Relaxed structures: R-3m CuInO2(01-12) on P-3m1 MgBe2N2(0001)

3 cells of CuInO2(01-12) on 8 of MgBe2N2(0001), with [01-1-1] along [11-20]; the film is strained by +2.8% and −3.6% in the plane and +1.3% along its normal. The learned potential PET-MAD placed the film on the substrate, for up to three pairs of terminations. DFT then relaxed up to 6 Å on each side of the interface, with the rest of the substrate held and the rest of the film rigid, and the same atoms of each slab alone.

The interface (64 Be, 27 Cu, 27 In, 32 Mg, 64 N and 54 O atoms), relaxed in r2SCAN+rVV10:
268
Lattice="5.8744 0 0 0 10.1747 0 0 0 57.6" pbc="T T F"
Be 1.471 0.849 6.972
Be 4.408 0.849 6.972
Be 0.003 3.392 6.972
Be 2.94 3.392 6.972
Be 1.471 5.936 6.972
Be 4.408 5.936 6.972
Be 0.003 8.48 6.972
Be 2.94 8.48 6.972
N 0.002 1.697 7.32
N 2.939 1.697 7.32
N 1.471 4.24 7.32
N 4.408 4.24 7.32
N 0.002 6.784 7.32
N 2.939 6.784 7.32
N 1.471 9.328 7.32
N 4.408 9.328 7.32
Mg 0.005 0.002 8.767
Mg 2.943 0.002 8.767
Mg 1.474 2.545 8.767
Mg 4.411 2.545 8.767
Mg 0.005 5.089 8.767
Mg 2.943 5.089 8.767
Mg 1.474 7.633 8.767
Mg 4.411 7.633 8.767
N 1.473 0.849 10.168
N 4.41 0.849 10.168
N 0.004 3.393 10.168
N 2.941 3.393 10.168
N 1.473 5.936 10.168
N 4.41 5.936 10.168
N 0.004 8.48 10.168
N 2.941 8.48 10.168
Be 0.003 1.697 10.64
Be 2.94 1.697 10.64
Be 1.471 4.241 10.64
Be 4.409 4.241 10.64
Be 0.003 6.785 10.64
Be 2.94 6.785 10.64
Be 1.471 9.329 10.64
Be 4.409 9.329 10.64
Be 1.469 0.848 11.932
Be 4.406 0.848 11.932
Be 0 3.392 11.932
Be 2.937 3.392 11.932
Be 1.469 5.935 11.932
Be 4.406 5.935 11.932
Be 0 8.479 11.932
Be 2.937 8.479 11.932
N 0 1.696 12.411
N 2.937 1.696 12.411
N 1.469 4.239 12.411
N 4.406 4.239 12.411
N 0 6.783 12.411
N 2.937 6.783 12.411
N 1.469 9.327 12.411
N 4.406 9.327 12.411
Mg 0 0 13.808
Mg 2.937 0 13.808
Mg 1.469 2.544 13.808
Mg 4.406 2.544 13.808
Mg 0 5.087 13.808
Mg 2.937 5.087 13.808
Mg 1.469 7.631 13.808
Mg 4.406 7.631 13.808
N 1.469 0.848 15.204
N 4.406 0.848 15.204
N 0 3.392 15.204
N 2.937 3.392 15.204
N 1.469 5.935 15.204
N 4.406 5.935 15.204
N 0 8.479 15.204
N 2.937 8.479 15.204
Be 0 1.696 15.684
Be 2.937 1.696 15.684
Be 1.469 4.239 15.684
Be 4.406 4.239 15.684
Be 0 6.783 15.684
Be 2.937 6.783 15.684
Be 1.469 9.327 15.684
Be 4.406 9.327 15.684
Be 1.469 0.848 16.985
Be 4.406 0.848 16.985
Be 0 3.392 16.985
Be 2.937 3.392 16.985
Be 1.469 5.935 16.985
Be 4.406 5.935 16.985
Be 0 8.479 16.985
Be 2.937 8.479 16.985
N 0 1.696 17.464
N 2.937 1.696 17.464
N 1.469 4.239 17.464
N 4.406 4.239 17.464
N 0 6.783 17.464
N 2.937 6.783 17.464
N 1.469 9.327 17.464
N 4.406 9.327 17.464
Mg 0 0 18.861
Mg 2.937 0 18.861
Mg 1.469 2.544 18.861
Mg 4.406 2.544 18.861
Mg 0 5.087 18.861
Mg 2.937 5.087 18.861
Mg 1.469 7.631 18.861
Mg 4.406 7.631 18.861
N 1.469 0.848 20.258
N 4.406 0.848 20.258
N 0 3.392 20.258
N 2.937 3.392 20.258
N 1.469 5.935 20.258
N 4.406 5.935 20.258
N 0 8.479 20.258
N 2.937 8.479 20.258
Be 0 1.696 20.737
Be 2.937 1.696 20.737
Be 1.469 4.239 20.737
Be 4.406 4.239 20.737
Be 0 6.783 20.737
Be 2.937 6.783 20.737
Be 1.469 9.327 20.737
Be 4.406 9.327 20.737
Be 1.47 0.833 22.048
Be 0 3.387 22.02
Be 2.934 3.395 22.019
Be 4.401 5.947 22.008
Be 1.465 5.952 22.024
Be 4.415 0.831 22.05
Be 0 8.479 22.06
Be 2.937 8.484 22.056
N 0.004 1.691 22.522
N 2.935 1.685 22.516
N 1.462 4.239 22.481
N 4.405 4.239 22.48
N 2.934 6.785 22.492
N 5.868 6.795 22.508
N 4.42 9.324 22.534
N 1.467 9.329 22.553
Mg 2.94 5.115 23.847
Mg 5.844 5.098 23.82
Mg 1.484 2.525 23.881
Mg 4.365 2.529 23.896
Mg 4.35 7.597 23.927
Mg 2.983 0.009 23.994
Mg 1.522 7.643 23.993
Mg 0.032 10.168 24
N 2.925 3.47 25.189
N 1.402 5.888 25.221
N 5.86 3.403 25.334
N 4.401 5.903 25.287
N 3.018 8.454 25.278
N 4.418 0.854 25.397
N 1.431 0.911 25.521
Be 1.449 4.254 25.488
Be 4.39 4.264 25.626
Be 5.809 1.738 25.684
Be 5.835 6.678 25.663
N 0.079 8.396 25.712
Be 4.42 9.289 25.834
Be 2.91 6.637 25.904
Be 2.878 1.922 25.957
Be 1.745 9.356 25.98
O 2.539 6.284 27.546
O 2.581 2.472 27.594
O 2.215 9.421 27.597
In 0.966 7.78 28.015
In 1.132 0.973 28.078
In 1.522 4.38 28.1
Cu 4.216 2.648 28.334
Cu 4.163 6.128 28.331
Cu 3.899 9.438 28.336
O 0.104 2.772 28.711
O 0.057 5.949 28.697
O 5.661 9.512 28.784
O 1.668 7.789 30.146
O 1.703 0.954 30.2
O 1.799 4.384 30.215
Cu 3.401 7.763 30.734
Cu 3.422 0.981 30.792
In 0.545 2.678 30.834
Cu 3.501 4.384 30.811
In 0.532 6.08 30.825
In 0.457 9.459 30.835
O 5.193 4.377 31.44
O 5.092 7.745 31.441
O 5.117 1.01 31.451
O 0.963 2.676 32.947
O 0.963 6.068 32.947
O 0.963 9.46 32.947
In 5.597 0.986 33.558
Cu 2.659 2.687 33.558
In 5.597 4.377 33.558
Cu 2.659 6.079 33.558
In 5.597 7.769 33.558
Cu 2.659 9.47 33.558
O 4.356 2.687 34.171
O 4.356 6.078 34.171
O 4.356 9.47 34.171
O 0.101 0.981 35.696
O 0.101 4.372 35.696
O 0.101 7.764 35.696
Cu 1.798 0.991 36.306
In 4.736 2.681 36.307
Cu 1.798 4.383 36.306
In 4.736 6.073 36.307
Cu 1.798 7.775 36.306
In 4.736 9.465 36.307
O 3.494 0.991 36.919
O 3.494 4.382 36.919
O 3.494 7.774 36.919
O 5.114 2.676 38.444
O 5.114 6.068 38.444
O 5.114 9.46 38.444
In 3.874 0.986 39.055
Cu 0.936 2.687 39.054
In 3.874 4.377 39.055
Cu 0.936 6.079 39.054
In 3.874 7.769 39.055
Cu 0.936 9.47 39.054
O 2.632 2.687 39.667
O 2.632 6.078 39.667
O 2.632 9.47 39.667
O 4.252 0.981 41.192
O 4.252 4.372 41.192
O 4.252 7.764 41.192
Cu 0.074 0.991 41.803
In 3.012 2.681 41.803
Cu 0.074 4.383 41.803
In 3.012 6.073 41.803
Cu 0.074 7.775 41.803
In 3.012 9.465 41.803
O 1.771 0.991 42.416
O 1.771 4.382 42.416
O 1.771 7.774 42.416
O 3.391 2.676 43.941
O 3.391 6.068 43.941
O 3.391 9.46 43.941
In 2.151 0.986 44.552
Cu 5.087 2.687 44.551
In 2.151 4.377 44.552
Cu 5.087 6.079 44.551
In 2.151 7.769 44.552
Cu 5.087 9.47 44.551
O 0.909 2.687 45.164
O 0.909 6.078 45.164
O 0.909 9.47 45.164
O 2.636 0.987 46.65
O 2.636 4.379 46.65
O 2.636 7.77 46.65
Cu 4.35 0.989 47.208
Cu 4.35 4.38 47.208
Cu 4.35 7.772 47.208
In 1.426 2.684 47.296
In 1.426 6.076 47.296
In 1.426 9.467 47.296
O 0.17 0.987 47.835
O 0.17 4.379 47.835
O 0.17 7.77 47.835
O 1.807 2.681 49.451
O 1.807 6.073 49.451
O 1.807 9.464 49.451
In 0.423 0.989 49.968
Cu 3.557 2.683 49.963
In 0.423 4.381 49.968
Cu 3.557 6.075 49.963
In 0.423 7.772 49.968
Cu 3.557 9.466 49.963
O 5.246 2.684 50.631
O 5.246 6.075 50.631
O 5.246 9.467 50.631

The strained slab of R-3m CuInO2(01-12) alone (27 Cu, 27 In and 54 O atoms), relaxed in r2SCAN+rVV10:
108
Lattice="5.8744 0 0 0 10.1747 0 0 0 38.4" pbc="T T F"
O 2.497 2.668 7.625
O 2.497 6.059 7.624
O 2.497 9.451 7.625
In 1.445 0.972 8.29
Cu 4.185 2.668 8.291
In 1.445 4.364 8.29
Cu 4.185 6.06 8.291
In 1.445 7.755 8.29
Cu 4.185 9.451 8.291
O 0.06 2.668 8.796
O 0.06 6.059 8.796
O 0.06 9.451 8.796
O 1.695 0.972 10.413
O 1.695 4.363 10.413
O 1.695 7.755 10.413
Cu 3.391 0.971 11.038
In 0.443 2.668 10.961
Cu 3.391 4.363 11.037
In 0.443 6.059 10.961
Cu 3.391 7.755 11.037
In 0.443 9.451 10.961
O 5.106 0.972 11.597
O 5.106 4.363 11.597
O 5.106 7.755 11.597
O 0.948 2.665 13.092
O 0.948 6.056 13.092
O 0.948 9.448 13.092
In 5.583 0.974 13.703
Cu 2.645 2.675 13.702
In 5.583 4.365 13.703
Cu 2.645 6.067 13.702
In 5.583 7.757 13.703
Cu 2.645 9.458 13.702
O 4.341 2.675 14.315
O 4.341 6.066 14.315
O 4.341 9.458 14.315
O 0.087 0.969 15.84
O 0.087 4.36 15.84
O 0.087 7.752 15.84
Cu 1.783 0.979 16.45
In 4.721 2.67 16.451
Cu 1.783 4.371 16.45
In 4.721 6.061 16.451
Cu 1.783 7.763 16.45
In 4.721 9.453 16.451
O 3.48 0.979 17.064
O 3.48 4.37 17.064
O 3.48 7.762 17.064
O 5.1 2.665 18.588
O 5.1 6.056 18.588
O 5.099 9.448 18.588
In 3.86 0.974 19.199
Cu 0.922 2.675 19.199
In 3.86 4.365 19.199
Cu 0.922 6.067 19.199
In 3.86 7.757 19.199
Cu 0.922 9.458 19.199
O 2.618 2.675 19.812
O 2.618 6.066 19.812
O 2.618 9.458 19.812
O 4.238 0.969 21.337
O 4.238 4.36 21.337
O 4.238 7.752 21.337
Cu 0.06 0.979 21.947
In 2.998 2.67 21.948
Cu 0.06 4.371 21.947
In 2.998 6.061 21.948
Cu 0.06 7.763 21.947
In 2.998 9.453 21.948
O 1.756 0.979 22.56
O 1.756 4.37 22.56
O 1.756 7.762 22.56
O 3.376 2.665 24.085
O 3.376 6.056 24.085
O 3.376 9.448 24.085
In 2.136 0.974 24.696
Cu 5.073 2.675 24.695
In 2.136 4.365 24.696
Cu 5.073 6.067 24.695
In 2.136 7.757 24.696
Cu 5.073 9.458 24.695
O 0.895 2.675 25.308
O 0.895 6.066 25.308
O 0.895 9.458 25.308
O 2.622 0.975 26.795
O 2.622 4.367 26.795
O 2.622 7.758 26.795
Cu 4.336 0.977 27.352
In 1.411 2.672 27.441
Cu 4.336 4.368 27.352
In 1.411 6.064 27.441
Cu 4.336 7.76 27.352
In 1.411 9.455 27.441
O 0.156 0.975 27.979
O 0.156 4.367 27.979
O 0.156 7.758 27.979
O 1.792 2.669 29.596
O 1.792 6.061 29.596
O 1.792 9.452 29.596
In 0.409 0.977 30.113
Cu 3.542 2.671 30.108
In 0.409 4.369 30.113
Cu 3.542 6.063 30.108
In 0.409 7.76 30.113
Cu 3.542 9.454 30.108
O 5.231 2.672 30.776
O 5.231 6.063 30.776
O 5.231 9.455 30.776
